Relaxed surfaces of RhFe2 (I4/mmm)

Miller indices refer to the conventional cell with roughly a = 2.9 Å, c = 9.0 Å. A slab's termination, or an adsorbate's site, needn't be the most stable one. Unless it was free, the lattice is the bulk crystal's, which may come from another functional.

A (103) slab (10 Fe and 5 Rh atoms, net moment 35.8 μB), relaxed in r2SCAN:
15
Lattice="2.9246 0 0 -1.4623 6.2903 0 0 0 22.7714" pbc="T T F"
Fe 1.462 0.069 7.212
Fe 0 2.134 7.16
Rh 1.462 4.261 7.285
Fe 0 0.09 9.254
Rh 1.462 2.194 9.278
Fe 0 4.328 9.307
Rh 1.462 0.171 11.386
Fe 0 2.291 11.402
Fe 1.462 4.342 11.37
Fe 0 0.253 13.517
Fe 1.462 2.305 13.465
Rh 0 4.439 13.493
Rh 0 2.372 15.486
Fe 1.462 0.274 15.56
Fe 1.462 4.499 15.612

A (110) slab (10 Fe and 5 Rh atoms, net moment 35.7 μB), relaxed in r2SCAN:
15
Lattice="4.136 0 0 -2.068 4.5081 0 0 0 22.612" pbc="T T F"
Rh 0 0 7.229
Fe 2.068 1.518 7.185
Fe 0 2.99 7.185
Fe 0 1.542 9.22
Fe 2.068 2.966 9.22
Rh 2.068 0 9.253
Rh 0 0 11.306
Fe 2.068 1.539 11.306
Fe 0 2.969 11.306
Rh 2.068 0 13.359
Fe 0 1.542 13.392
Fe 2.068 2.966 13.392
Rh 0 0 15.383
Fe 2.068 1.518 15.427
Fe 0 2.99 15.427

A (101) slab (8 Fe and 4 Rh atoms, net moment 28.7 μB), relaxed in r2SCAN:
12
Lattice="2.9246 0 0 -1.4623 4.7393 0 0 0 24.5193" pbc="T T F"
Fe 1.462 1.072 7.31
Rh 1.462 3.872 8.099
Fe 0 1.955 9.014
Fe 1.462 0.096 9.925
Rh 1.462 2.931 10.891
Fe 0 1.014 11.776
Fe 0 3.953 12.743
Rh 1.462 2.036 13.628
Fe 0 0.131 14.594
Fe 0 3.011 15.505
Rh 1.462 1.095 16.42
Fe 1.462 3.895 17.209

A (102) slab (18 Fe and 9 Rh atoms, net moment 64.4 μB), relaxed in r2SCAN:
27
Lattice="2.9246 0 0 0 10.7473 0 0 0 24.9348" pbc="T T F"
Fe 0 5.121 7.327
Rh 1.462 3.039 7.677
Fe 0 0.917 7.953
Fe 1.462 9.621 8.384
Rh 0 7.567 8.77
Fe 1.462 5.499 9.205
Fe 0 3.473 9.64
Rh 1.462 1.367 10.02
Fe 0 10.047 10.385
Fe 1.462 8.043 10.79
Rh 0 5.962 11.259
Fe 1.462 3.874 11.648
Fe 0 1.882 12.102
Rh 1.462 10.55 12.467
Fe 0 8.471 12.832
Fe 1.462 6.479 13.287
Rh 0 4.391 13.676
Fe 1.462 2.31 14.145
Fe 0 0.305 14.55
Rh 1.462 8.985 14.914
Fe 0 6.88 15.295
Fe 1.462 4.853 15.73
Rh 0 2.786 16.165
Fe 1.462 0.732 16.551
Fe 0 9.436 16.982
Rh 1.462 7.314 17.257
Fe 0 5.232 17.607

A (105) slab (14 Fe and 7 Rh atoms, net moment 50.5 μB), relaxed in r2SCAN:
21
Lattice="2.9246 0 0 -1.4623 8.5896 0 0 0 24.6308" pbc="T T F"
Fe 0 1.648 7.272
Rh 1.462 3.617 7.813
Fe 0 5.638 8.226
Fe 1.462 7.637 8.648
Rh 1.462 1.078 9.227
Fe 0 3.165 9.807
Fe 1.462 5.177 10.236
Rh 0 7.218 10.744
Fe 0 0.68 11.33
Fe 1.462 2.674 11.802
Rh 0 4.732 12.315
Fe 1.462 6.79 12.828
Fe 1.462 0.194 13.301
Rh 0 2.246 13.887
Fe 1.462 4.287 14.395
Fe 0 6.299 14.824
Rh 1.462 8.386 15.404
Fe 1.462 1.827 15.982
Fe 0 3.826 16.404
Rh 1.462 5.847 16.817
Fe 0 7.816 17.358

A (213) slab (18 Fe and 9 Rh atoms, net moment 64.3 μB), relaxed in r2SCAN:
27
Lattice="4.9598 0 0 0.8623 6.4825 0 0 0 23.9613" pbc="T T F"
Fe 1.398 1.69 7.311
Rh 5.04 3.894 7.318
Fe 3.656 6.042 7.251
Fe 2.714 3.615 8.316
Fe 1.398 5.779 8.326
Rh 4.069 1.423 8.361
Fe 1.826 1.082 9.571
Fe 0.544 3.229 9.605
Rh 4.09 5.391 9.597
Fe 4.619 0.71 10.781
Rh 3.23 2.876 10.782
Fe 1.838 5.045 10.756
Rh 2.373 0.344 11.981
Fe 0.974 2.507 11.962
Fe 4.634 4.664 11.999
Fe 3.771 2.126 13.205
Rh 2.379 4.295 13.179
Fe 0.989 6.461 13.18
Rh 1.518 1.78 14.365
Fe 5.064 3.941 14.356
Fe 3.783 6.088 14.39
Fe 4.21 1.392 15.636
Fe 2.894 3.556 15.645
Rh 1.54 5.747 15.6
Rh 0.568 3.277 16.643
Fe 1.952 1.129 16.711
Fe 4.21 5.481 16.65

A (211) slab (16 Fe and 8 Rh atoms, net moment 57.8 μB), relaxed in r2SCAN:
24
Lattice="4.9598 0 0 2.373 6.0062 0 0 0 24.2537" pbc="T T F"
Fe 5.565 2.381 7.337
Rh 3.278 3.533 7.691
Fe 5.983 4.722 8.04
Fe 3.775 5.89 8.424
Rh 4.107 1.035 8.873
Fe 1.866 2.213 9.325
Fe 4.644 3.427 9.754
Rh 2.371 4.588 10.193
Fe 5.058 5.753 10.599
Fe 0.523 0.942 11.038
Rh 3.24 2.111 11.495
Fe 5.936 3.265 11.904
Fe 3.77 4.475 12.35
Rh 6.466 5.63 12.759
Fe 1.85 0.792 13.216
Fe 4.648 1.987 13.654
Rh 2.375 3.152 14.061
Fe 5.062 4.313 14.499
Fe 2.88 5.528 14.929
Rh 3.226 0.699 15.381
Fe 0.971 1.85 15.83
Fe 3.723 3.019 16.214
Rh 6.428 4.208 16.563
Fe 4.14 5.359 16.917
